Relaxed structures: amorphous Si0.8Sc0.2O1.63N0.18 on 4H-SiC

The learned potential PET-MAD made the insulator by melting and quenching. DFT then relaxed each cell, the stacks only partly.

A periodic stack with two interfaces, and hydrogen caps where the channel is cut (C120H24N8O74Sc8Si151), relaxed in r2SCAN:
385
Lattice="9.2284 5.328 0 -9.2284 5.328 0 0 0 46.3771" pbc="T T T"
Si 3.033 5.314 0.022
Si 0.003 5.313 0.07
Si 4.611 7.973 0.071
Si -0.023 10.637 0.079
C -3.078 7.075 0.543
C -3.065 1.776 0.621
C -1.541 4.429 0.603
C 1.524 4.392 0.636
C 4.588 4.413 0.568
C 7.651 4.424 0.633
C -6.134 7.072 0.59
C -0.011 7.096 0.637
C 3.065 7.091 0.637
C 1.551 9.736 0.579
C -0.01 1.746 0.687
C -4.609 4.425 0.674
Si -3.068 1.775 2.51
Si -0.005 1.772 2.531
Si -4.612 4.442 2.533
Si -1.54 4.438 2.511
Si 1.537 4.426 2.515
Si 4.607 4.43 2.488
Si 7.678 4.437 2.509
Si -6.146 7.097 2.49
Si -3.077 7.097 2.477
Si -0.002 7.106 2.516
Si 3.071 7.103 2.521
Si 1.546 9.758 2.5
C -1.538 0.888 3.142
C 1.538 0.888 3.142
C -6.152 3.552 3.142
C -3.076 3.552 3.142
C 0 3.552 3.142
C 3.076 3.552 3.142
C 6.152 3.552 3.142
C -4.614 6.216 3.142
C -1.538 6.216 3.142
C 1.538 6.216 3.142
C 4.614 6.216 3.142
C 0 8.88 3.142
Si -1.538 0.888 5.036
Si 1.538 0.888 5.036
Si -6.152 3.552 5.036
Si -3.076 3.552 5.036
Si 0 3.552 5.036
Si 3.076 3.552 5.036
Si 6.152 3.552 5.036
Si -4.614 6.216 5.036
Si -1.538 6.216 5.036
Si 1.538 6.216 5.036
Si 4.614 6.216 5.036
Si 0 8.88 5.036
C -3.076 1.776 5.666
C 0 1.776 5.666
C 3.076 1.776 5.666
C -7.69 4.44 5.666
C -4.614 4.44 5.666
C -1.538 4.44 5.666
C 1.538 4.44 5.666
C 4.614 4.44 5.666
C 7.69 4.44 5.666
C -3.076 7.104 5.666
C 0 7.104 5.666
C 3.076 7.104 5.666
Si -3.076 1.776 7.554
Si 0 1.776 7.554
Si 3.076 1.776 7.554
Si -7.69 4.44 7.554
Si -4.614 4.44 7.554
Si -1.538 4.44 7.554
Si 1.538 4.44 7.554
Si 4.614 4.44 7.554
Si 7.69 4.44 7.554
Si -3.076 7.104 7.554
Si 0 7.104 7.554
Si 3.076 7.104 7.554
C 0 0 8.178
C -4.614 2.664 8.178
C -1.538 2.664 8.178
C 1.538 2.664 8.178
C 4.614 2.664 8.178
C -6.152 5.328 8.178
C -3.076 5.328 8.178
C 0 5.328 8.178
C 3.076 5.328 8.178
C 6.152 5.328 8.178
C -1.538 7.992 8.178
C 1.538 7.992 8.178
Si 0 0 10.071
Si -4.614 2.664 10.071
Si -1.538 2.664 10.071
Si 1.538 2.664 10.071
Si 4.614 2.664 10.071
Si -6.152 5.328 10.071
Si -3.076 5.328 10.071
Si 0 5.328 10.071
Si 3.076 5.328 10.071
Si 6.152 5.328 10.071
Si -1.538 7.992 10.071
Si 1.538 7.992 10.071
C -3.076 1.776 10.702
C 0 1.776 10.702
C 3.076 1.776 10.702
C -7.69 4.44 10.702
C -4.614 4.44 10.702
C -1.538 4.44 10.702
C 1.538 4.44 10.702
C 4.614 4.44 10.702
C 7.69 4.44 10.702
C -3.076 7.104 10.702
C 0 7.104 10.702
C 3.076 7.104 10.702
H -3.076 1.776 11.772
H 0 1.776 11.772
H 3.076 1.776 11.772
H -7.69 4.44 11.772
H -4.614 4.44 11.772
H -1.538 4.44 11.772
H 1.538 4.44 11.772
H 4.614 4.44 11.772
H 7.69 4.44 11.772
H -3.076 7.104 11.772
H 0 7.104 11.772
H 3.076 7.104 11.772
H -3.076 1.776 15.632
H 0 1.776 15.632
H 3.076 1.776 15.632
H -7.69 4.44 15.632
H -4.614 4.44 15.632
H -1.538 4.44 15.632
H 1.538 4.44 15.632
H 4.614 4.44 15.632
H 7.69 4.44 15.632
H -3.076 7.104 15.632
H 0 7.104 15.632
H 3.076 7.104 15.632
C -3.076 1.776 16.702
C 0 1.776 16.702
C 3.076 1.776 16.702
C -7.69 4.44 16.702
C -4.614 4.44 16.702
C -1.538 4.44 16.702
C 1.538 4.44 16.702
C 4.614 4.44 16.702
C 7.69 4.44 16.702
C -3.076 7.104 16.702
C 0 7.104 16.702
C 3.076 7.104 16.702
Si 0 0 17.333
Si -4.614 2.664 17.333
Si -1.538 2.664 17.333
Si 1.538 2.664 17.333
Si 4.614 2.664 17.333
Si -6.152 5.328 17.333
Si -3.076 5.328 17.333
Si 0 5.328 17.333
Si 3.076 5.328 17.333
Si 6.152 5.328 17.333
Si -1.538 7.992 17.333
Si 1.538 7.992 17.333
C 0 0 19.227
C -4.614 2.664 19.227
C -1.538 2.664 19.227
C 1.538 2.664 19.227
C 4.614 2.664 19.227
C -6.152 5.328 19.227
C -3.076 5.328 19.227
C 0 5.328 19.227
C 3.076 5.328 19.227
C 6.152 5.328 19.227
C -1.538 7.992 19.227
C 1.538 7.992 19.227
Si -3.076 1.776 19.85
Si 0 1.776 19.85
Si 3.076 1.776 19.85
Si -7.69 4.44 19.85
Si -4.614 4.44 19.85
Si -1.538 4.44 19.85
Si 1.538 4.44 19.85
Si 4.614 4.44 19.85
Si 7.69 4.44 19.85
Si -3.076 7.104 19.85
Si 0 7.104 19.85
Si 3.076 7.104 19.85
C -3.076 1.776 21.738
C 0 1.776 21.738
C 3.076 1.776 21.738
C -7.69 4.44 21.738
C -4.614 4.44 21.738
C -1.538 4.44 21.738
C 1.538 4.44 21.738
C 4.614 4.44 21.738
C 7.69 4.44 21.738
C -3.076 7.104 21.738
C 0 7.104 21.738
C 3.076 7.104 21.738
Si -1.538 0.888 22.369
Si 1.538 0.888 22.369
Si -6.152 3.552 22.369
Si -3.076 3.552 22.369
Si 0 3.552 22.369
Si 3.076 3.552 22.369
Si 6.152 3.552 22.369
Si -4.614 6.216 22.369
Si -1.538 6.216 22.369
Si 1.538 6.216 22.369
Si 4.614 6.216 22.369
Si 0 8.88 22.369
C -1.538 0.888 24.262
C 1.538 0.888 24.262
C -6.152 3.552 24.262
C -3.076 3.552 24.262
C 0 3.552 24.262
C 3.076 3.552 24.262
C 6.152 3.552 24.262
C -4.614 6.216 24.262
C -1.538 6.216 24.262
C 1.538 6.216 24.262
C 4.614 6.216 24.262
C 0 8.88 24.262
Si -3.077 1.78 24.894
Si 0.004 1.776 24.863
Si 3.079 1.778 24.877
Si -7.687 4.44 24.873
Si -1.532 4.438 24.913
Si 1.537 4.446 24.921
Si 4.615 4.446 24.932
Si -4.62 4.451 24.886
Si 7.689 4.451 24.892
Si -3.079 7.102 24.884
Si -0.003 7.102 24.858
Si 3.076 7.101 24.908
C 0.018 1.782 26.717
C 3.076 1.803 26.741
C -0.013 7.123 26.702
C -3.082 1.81 26.788
C -7.681 4.445 26.761
C -1.523 4.431 26.842
C -4.631 4.481 26.778
C 7.687 4.484 26.807
C -3.079 7.113 26.753
C 3.074 7.117 26.832
C 1.529 4.47 26.87
C 4.615 4.47 26.884
Si -1.561 8.013 27.314
Si 0.03 0.021 27.362
Si -1.497 2.629 27.394
Si -4.618 2.721 27.385
Si 1.54 2.666 27.373
Si -3.069 5.34 27.424
Si -6.173 5.372 27.362
Si -0.024 5.39 27.445
Si -4.61 7.985 27.441
Si 1.507 8.002 27.363
Si 3.065 5.352 27.521
Si 6.161 5.383 27.459
O -1.447 7.989 28.947
O -1.349 2.316 29.011
O 1.521 2.448 29.005
O -4.63 2.87 29.007
O -3.135 5.309 29.031
O -8.985 5.451 29.013
O -4.626 7.824 29.035
O 1.259 7.957 28.995
O -6.348 5.528 29.076
O 6.281 5.581 29.119
O -0.087 5.724 29.078
O 2.986 5.403 29.17
Si -0.133 7.291 29.585
Si 1.482 0.966 29.684
Si -2.086 1.296 30.036
Sc -4.461 6.198 30.101
Si -4.365 2.796 30.583
Si 3.056 5.681 30.759
O -2.865 2.378 30.954
O 4.011 6.907 31.143
O -0.229 7.712 31.145
O 7.842 5.721 31.247
O 1.471 1.073 31.266
O -4.783 4.161 31.374
O 3.676 4.407 31.536
O 1.689 6.172 31.487
O -3.84 6.805 31.813
O 2.015 8.949 31.891
Si 1.12 7.591 32.062
Si 7.562 4.86 32.562
Si -5.829 4.041 32.699
O 6.069 4.368 32.745
Si 4.426 4.251 32.955
Sc 1.152 1.128 33.193
O -5.9 5.698 33.16
Si -4.55 6.726 33.218
O 3.972 2.818 33.55
O 0.346 2.888 33.512
O 0.675 7.548 33.593
N -0.439 10.053 33.641
N 3.732 8.42 33.951
O 4.026 5.333 34.066
Si 0.145 4.202 34.445
O -1.183 5.129 34.38
O 1.42 5.204 34.368
O -3.463 6.448 34.356
Si 0.064 8.651 34.616
Si -2.062 6.289 35.145
Si 2.831 5.376 35.17
O -1.194 7.711 35.254
Si 3.184 8.515 35.491
N 1.413 9.268 35.585
O 1.747 1.4 35.889
O 0.16 3.568 35.991
O 2.82 3.944 36.024
N 3.068 6.802 36.135
O -5.038 4.215 36.411
Si 1.646 2.938 36.558
O -2.592 5.673 36.567
Si -7.964 5.302 36.666
O -0.206 0.301 37.274
Si -3.858 4.894 37.375
O -2.969 3.58 37.846
Si 3.481 6.583 37.796
O -7.053 4.984 37.955
Sc -0.757 3.643 38.052
O 5.085 6.51 38.092
N 1.294 3.001 38.168
O 2.729 5.334 38.452
O 3.048 7.931 38.536
O -4.165 5.672 38.736
Si -0.771 0.5 38.828
Si -3.195 2.265 38.849
O 0.461 8.389 38.767
N -1.558 1.951 38.921
Si 1.979 9.03 38.929
Si 1.682 4.311 39.14
O 7.493 4.527 39.111
O 0.173 5.017 39.335
O -1.787 7.224 39.712
Si -0.93 8.585 39.703
O 0.367 0.4 39.986
O -3.883 2.767 40.234
O -6.948 4.112 40.46
O 2.228 3.97 40.591
Sc -3.371 6.232 40.591
Sc -0.165 6.353 40.981
Si 0.908 10.007 41.132
N -0.215 8.66 41.275
O -1.767 5.639 41.785
Si -3.663 2.702 41.851
O -4.43 6.989 42.031
Si 1.792 4.153 42.143
O -2.15 2.971 42.215
N 1.34 5.813 42.439
O 5.135 6.576 42.425
O 0.413 3.35 42.473
O -4.54 3.956 42.52
O 5.621 4.002 42.64
O -8.173 5.31 42.573
O 7.644 5.574 42.8
O 3.054 3.527 42.894
Si 4.517 2.88 43.052
Si 6.079 5.465 43.153
Sc -1.289 4.317 43.294
Sc -0.529 9.257 43.417
Sc 0.108 1.581 43.546
Si -4.62 4.269 44.112
Si 1.469 6.16 44.073
O -4.563 7.879 44.647
O -1.321 2.727 44.737
O -3.195 5 44.664
O -5.86 5.141 44.705
O 1.41 7.724 44.66
O -1.452 8.083 44.698
O 1.445 2.364 44.784
O -4.656 2.803 44.814
O 0.1 5.408 44.764
O 2.774 5.487 44.781
O 5.945 5.479 44.766
O -0.043 10.607 44.85
Si -4.62 7.958 46.277
Si -1.539 7.993 46.313
Si -1.497 2.642 46.356
Si 1.521 2.584 46.359
Si -6.124 5.299 46.352
Si -3.087 5.278 46.368
Si 6.12 5.338 46.369
Si 1.519 7.952 46.358

A periodic stack with two interfaces, and hydrogen caps where the channel is cut (C120H24N8O74Sc8Si151), relaxed in r2SCAN:
385
Lattice="9.2284 5.328 0 -9.2284 5.328 0 0 0 45.8833" pbc="T T T"
Si -1.531 2.64 0.038
Si -0.066 5.316 -0.004
Si -9.141 5.364 0.007
Si 4.577 7.978 0.048
Si 1.561 2.661 0.058
Si -6.119 5.328 0.116
Si 1.565 8.026 0.061
Si 6.137 5.343 0.288
C -3.08 7.088 0.479
C -1.512 9.757 0.472
C 3.121 1.812 0.64
C -1.579 4.42 0.608
C 1.505 4.438 0.58
C 4.568 4.485 0.562
C 0.009 7.098 0.623
C -3.076 1.779 0.673
C 0.012 1.783 0.665
C -4.619 4.42 0.665
C -7.681 4.454 0.706
C 3.062 7.115 0.693
Si -3.078 7.089 2.44
Si 0.008 1.781 2.53
Si 3.092 1.785 2.515
Si -7.684 4.442 2.546
Si -4.614 4.438 2.521
Si -1.548 4.438 2.493
Si 1.529 4.442 2.49
Si 4.595 4.451 2.508
Si 0 7.095 2.505
Si 3.07 7.104 2.529
Si -1.529 9.76 2.514
Si -3.081 1.781 2.56
C -1.538 0.888 3.142
C 1.538 0.888 3.142
C -6.152 3.552 3.142
C -3.076 3.552 3.142
C 0 3.552 3.142
C 3.076 3.552 3.142
C 6.152 3.552 3.142
C -4.614 6.216 3.142
C -1.538 6.216 3.142
C 1.538 6.216 3.142
C 4.614 6.216 3.142
C 0 8.88 3.142
Si -1.538 0.888 5.036
Si 1.538 0.888 5.036
Si -6.152 3.552 5.036
Si -3.076 3.552 5.036
Si 0 3.552 5.036
Si 3.076 3.552 5.036
Si 6.152 3.552 5.036
Si -4.614 6.216 5.036
Si -1.538 6.216 5.036
Si 1.538 6.216 5.036
Si 4.614 6.216 5.036
Si 0 8.88 5.036
C -3.076 1.776 5.666
C 0 1.776 5.666
C 3.076 1.776 5.666
C -7.69 4.44 5.666
C -4.614 4.44 5.666
C -1.538 4.44 5.666
C 1.538 4.44 5.666
C 4.614 4.44 5.666
C 7.69 4.44 5.666
C -3.076 7.104 5.666
C 0 7.104 5.666
C 3.076 7.104 5.666
Si -3.076 1.776 7.554
Si 0 1.776 7.554
Si 3.076 1.776 7.554
Si -7.69 4.44 7.554
Si -4.614 4.44 7.554
Si -1.538 4.44 7.554
Si 1.538 4.44 7.554
Si 4.614 4.44 7.554
Si 7.69 4.44 7.554
Si -3.076 7.104 7.554
Si 0 7.104 7.554
Si 3.076 7.104 7.554
C 0 0 8.178
C -4.614 2.664 8.178
C -1.538 2.664 8.178
C 1.538 2.664 8.178
C 4.614 2.664 8.178
C -6.152 5.328 8.178
C -3.076 5.328 8.178
C 0 5.328 8.178
C 3.076 5.328 8.178
C 6.152 5.328 8.178
C -1.538 7.992 8.178
C 1.538 7.992 8.178
Si 0 0 10.071
Si -4.614 2.664 10.071
Si -1.538 2.664 10.071
Si 1.538 2.664 10.071
Si 4.614 2.664 10.071
Si -6.152 5.328 10.071
Si -3.076 5.328 10.071
Si 0 5.328 10.071
Si 3.076 5.328 10.071
Si 6.152 5.328 10.071
Si -1.538 7.992 10.071
Si 1.538 7.992 10.071
C -3.076 1.776 10.702
C 0 1.776 10.702
C 3.076 1.776 10.702
C -7.69 4.44 10.702
C -4.614 4.44 10.702
C -1.538 4.44 10.702
C 1.538 4.44 10.702
C 4.614 4.44 10.702
C 7.69 4.44 10.702
C -3.076 7.104 10.702
C 0 7.104 10.702
C 3.076 7.104 10.702
H -3.076 1.776 11.772
H 0 1.776 11.772
H 3.076 1.776 11.772
H -7.69 4.44 11.772
H -4.614 4.44 11.772
H -1.538 4.44 11.772
H 1.538 4.44 11.772
H 4.614 4.44 11.772
H 7.69 4.44 11.772
H -3.076 7.104 11.772
H 0 7.104 11.772
H 3.076 7.104 11.772
H -3.076 1.776 15.632
H 0 1.776 15.632
H 3.076 1.776 15.632
H -7.69 4.44 15.632
H -4.614 4.44 15.632
H -1.538 4.44 15.632
H 1.538 4.44 15.632
H 4.614 4.44 15.632
H 7.69 4.44 15.632
H -3.076 7.104 15.632
H 0 7.104 15.632
H 3.076 7.104 15.632
C -3.076 1.776 16.702
C 0 1.776 16.702
C 3.076 1.776 16.702
C -7.69 4.44 16.702
C -4.614 4.44 16.702
C -1.538 4.44 16.702
C 1.538 4.44 16.702
C 4.614 4.44 16.702
C 7.69 4.44 16.702
C -3.076 7.104 16.702
C 0 7.104 16.702
C 3.076 7.104 16.702
Si 0 0 17.333
Si -4.614 2.664 17.333
Si -1.538 2.664 17.333
Si 1.538 2.664 17.333
Si 4.614 2.664 17.333
Si -6.152 5.328 17.333
Si -3.076 5.328 17.333
Si 0 5.328 17.333
Si 3.076 5.328 17.333
Si 6.152 5.328 17.333
Si -1.538 7.992 17.333
Si 1.538 7.992 17.333
C 0 0 19.227
C -4.614 2.664 19.227
C -1.538 2.664 19.227
C 1.538 2.664 19.227
C 4.614 2.664 19.227
C -6.152 5.328 19.227
C -3.076 5.328 19.227
C 0 5.328 19.227
C 3.076 5.328 19.227
C 6.152 5.328 19.227
C -1.538 7.992 19.227
C 1.538 7.992 19.227
Si -3.076 1.776 19.85
Si 0 1.776 19.85
Si 3.076 1.776 19.85
Si -7.69 4.44 19.85
Si -4.614 4.44 19.85
Si -1.538 4.44 19.85
Si 1.538 4.44 19.85
Si 4.614 4.44 19.85
Si 7.69 4.44 19.85
Si -3.076 7.104 19.85
Si 0 7.104 19.85
Si 3.076 7.104 19.85
C -3.076 1.776 21.738
C 0 1.776 21.738
C 3.076 1.776 21.738
C -7.69 4.44 21.738
C -4.614 4.44 21.738
C -1.538 4.44 21.738
C 1.538 4.44 21.738
C 4.614 4.44 21.738
C 7.69 4.44 21.738
C -3.076 7.104 21.738
C 0 7.104 21.738
C 3.076 7.104 21.738
Si -1.538 0.888 22.369
Si 1.538 0.888 22.369
Si -6.152 3.552 22.369
Si -3.076 3.552 22.369
Si 0 3.552 22.369
Si 3.076 3.552 22.369
Si 6.152 3.552 22.369
Si -4.614 6.216 22.369
Si -1.538 6.216 22.369
Si 1.538 6.216 22.369
Si 4.614 6.216 22.369
Si 0 8.88 22.369
C -1.538 0.888 24.262
C 1.538 0.888 24.262
C -6.152 3.552 24.262
C -3.076 3.552 24.262
C 0 3.552 24.262
C 3.076 3.552 24.262
C 6.152 3.552 24.262
C -4.614 6.216 24.262
C -1.538 6.216 24.262
C 1.538 6.216 24.262
C 4.614 6.216 24.262
C 0 8.88 24.262
Si -0.015 1.78 24.89
Si -4.612 4.432 24.858
Si -1.53 4.441 24.858
Si 1.535 4.447 24.883
Si 4.615 4.427 24.881
Si 7.695 4.447 24.926
Si -6.157 7.096 24.87
Si -3.071 7.114 24.899
Si 0.01 7.102 24.897
Si 3.072 7.1 24.9
Si 6.151 7.094 24.932
Si 1.533 9.765 24.904
C -4.601 4.421 26.719
C -1.529 4.453 26.69
C -0.044 1.801 26.772
C 4.605 4.386 26.754
C 1.542 4.452 26.761
C -6.185 7.069 26.754
C -3.066 7.128 26.805
C 0.035 7.105 26.763
C 3.08 7.089 26.782
C 1.536 9.766 26.817
C 7.711 4.462 26.871
C 6.143 7.069 26.912
Si 1.498 2.687 27.327
Si -6.123 5.294 27.307
Si -3.061 5.328 27.283
Si -1.564 2.743 27.444
Si 0.001 5.342 27.417
Si 3.083 5.305 27.362
Si -4.665 7.923 27.41
Si -1.462 7.982 27.447
Si 4.593 7.99 27.423
Si 0.037 0.063 27.465
Si 6.106 5.24 27.46
Si 1.546 7.973 27.486
O 1.355 2.692 28.939
O -2.99 5.284 28.902
O -5.921 5.18 29.024
O 3.247 5.154 28.992
O -1.175 8.057 29.036
O 0.191 0.31 29.134
O -4.804 2.819 29.057
O -1.637 3.109 29.057
O 5.862 4.836 29.127
N -0.16 5.369 29.104
N 4.258 2.558 29.154
N 1.691 8.03 29.202
Si -1.616 4.695 29.61
Si 4.363 4.206 29.72
Si 3.085 8.745 29.8
Si 0.908 1.568 30.005
Si -5.463 6.482 30.107
Sc 0.374 6.854 30.514
Sc -1.784 9.249 30.489
O -6.927 6.601 30.787
O -2.979 7.914 31.048
O -0.113 2.127 31.061
O -1.84 5.32 31.111
O -4.431 5.88 31.176
O -6.009 3.663 31.346
O 4.206 4.383 31.283
O -2.673 1.967 31.497
Si -2.956 6.447 31.717
O -0.49 8.234 31.728
O 8.147 5.21 32.011
Si -1.253 1.523 32.052
O 1.155 6.183 32.303
O 3.732 6.789 32.325
Sc -4.088 3.014 32.367
Si 4.061 5.265 32.662
Si -0.58 9.252 33.076
O 5.523 5.345 33.346
O -2.762 6.491 33.258
Sc 2.296 8.071 33.311
O -0.802 1.932 33.519
O 0.939 9.404 33.532
N 2.875 4.555 33.694
Si 1.273 5.28 33.654
N -2.793 3.699 33.853
O 0.012 4.347 33.964
O -5.305 3.439 34.118
Si -1.216 3.308 34.295
N -1.723 9.003 34.256
Si 6.317 4.753 34.65
O 1.349 6.43 34.867
Si -4.027 4.015 35.02
Sc -3.048 7.136 35.092
O 5.097 3.757 35.262
Si 3.458 4.033 35.251
O -4.212 5.55 35.405
O 2.874 2.578 35.583
O 6.578 5.971 35.66
O -1.181 2.894 35.868
O -3.77 2.981 36.289
O 3.158 5.259 36.28
Si -2.451 2.049 36.461
Si 1.923 6.34 36.465
O 2.125 7.851 36.87
Si 2.856 1.797 37.028
O -6.793 5.602 37.038
O -2.421 6.851 36.955
O 1.001 5.62 37.62
O -4.901 7.429 37.715
O 1.687 2.665 37.78
Sc 1.424 9.478 37.836
O -2.118 1.703 37.993
Si -3.54 6.597 38.053
O -0.411 10.228 38.171
O -4.09 5.052 38.333
Si -1.155 0.761 38.903
Si 1.047 5.576 39.237
Si 1.318 2.557 39.33
O -0.051 1.754 39.634
O -2.883 6.939 39.557
Si -4.122 4.312 39.74
O 2.016 9.054 39.683
O -4.739 2.825 39.813
O -0.416 6.026 39.784
O 2.273 6.45 39.846
O 2.643 1.819 39.947
O 1.224 4.085 39.9
O 6.987 5.564 40.059
Si 2.895 7.895 40.345
O -2.624 4.477 40.424
Si -1.895 5.97 40.4
O -5.04 5.077 40.943
Si -5.829 6.494 41.178
Si 6.65 5.735 41.596
O -4.615 7.373 41.811
O -1.746 6.369 41.987
O -2.899 2.069 42.063
O 3.059 3.956 42.12
N 3.158 7.868 42.054
O 5.646 4.615 42.209
O -7.113 6.219 42.165
O -0.237 3.172 42.267
O 8.053 5.872 42.438
O 0.783 6.606 42.484
Si 4.508 3.478 42.569
Sc -4.332 3.562 42.744
Si -1.331 2.151 42.76
Sc 1.326 4.343 42.758
Si -0.714 6.581 43.183
Si 2.251 7.11 43.241
Si -7.443 6.216 43.699
O -3.311 4.953 44.134
N 2.555 5.661 44.128
O -1.282 7.778 44.142
O 4.662 3.049 44.165
O -0.342 5.323 44.232
O -1.596 2.41 44.334
O 1.648 2.478 44.268
O -8.774 5.513 44.3
O 4.573 7.848 44.346
O 1.648 8.192 44.336
O -6.163 5.459 44.367
Si -3.141 5.234 45.704
Si 2.956 5.438 45.739
Si 4.632 2.724 45.765
Si -1.501 7.926 45.775
